Relaxed crystal structures

PrCu2Ge2 (I4/mmm), relaxed in r2SCAN:
{"group": "I4/mmm", "cell": {"a": 4.166, "c": 10.171}, "sites": [["Pr", "2a", 0, 0, 0], ["Cu", "4d", 0, 0.5, 0.25], ["Ge", "4e", 0, 0, 0.3757]]}

Cu6InGe (Pmm2), relaxed in r2SCAN:
{"group": "Pmm2", "cell": {"a": 4.227, "b": 5.425, "c": 4.572}, "sites": [["Cu", "1a", 0, 0, 0], ["Cu", "1d", 0.5, 0.5, 0.3706], ["Cu", "2g", 0, 0.2359, 0.4995], ["Cu", "2h", 0.5, 0.2346, 0.8287], ["In", "1b", 0, 0.5, 0.994], ["Ge", "1c", 0.5, 0, 0.3295]]}

La2Cu4Ge3As (P4mm), relaxed in r2SCAN:
{"group": "P4mm", "cell": {"a": 4.221, "c": 10.177}, "sites": [["La", "1a", 0, 0, 0], ["La", "1b", 0.5, 0.5, 0.4987], ["Cu", "2c", 0.5, 0, 0.2481], ["Cu", "2c", 0.5, 0, 0.7444], ["Ge", "1a", 0, 0, 0.3722], ["Ge", "1a", 0, 0, 0.6214], ["Ge", "1b", 0.5, 0.5, 0.1295], ["As", "1b", 0.5, 0.5, 0.8771]]}
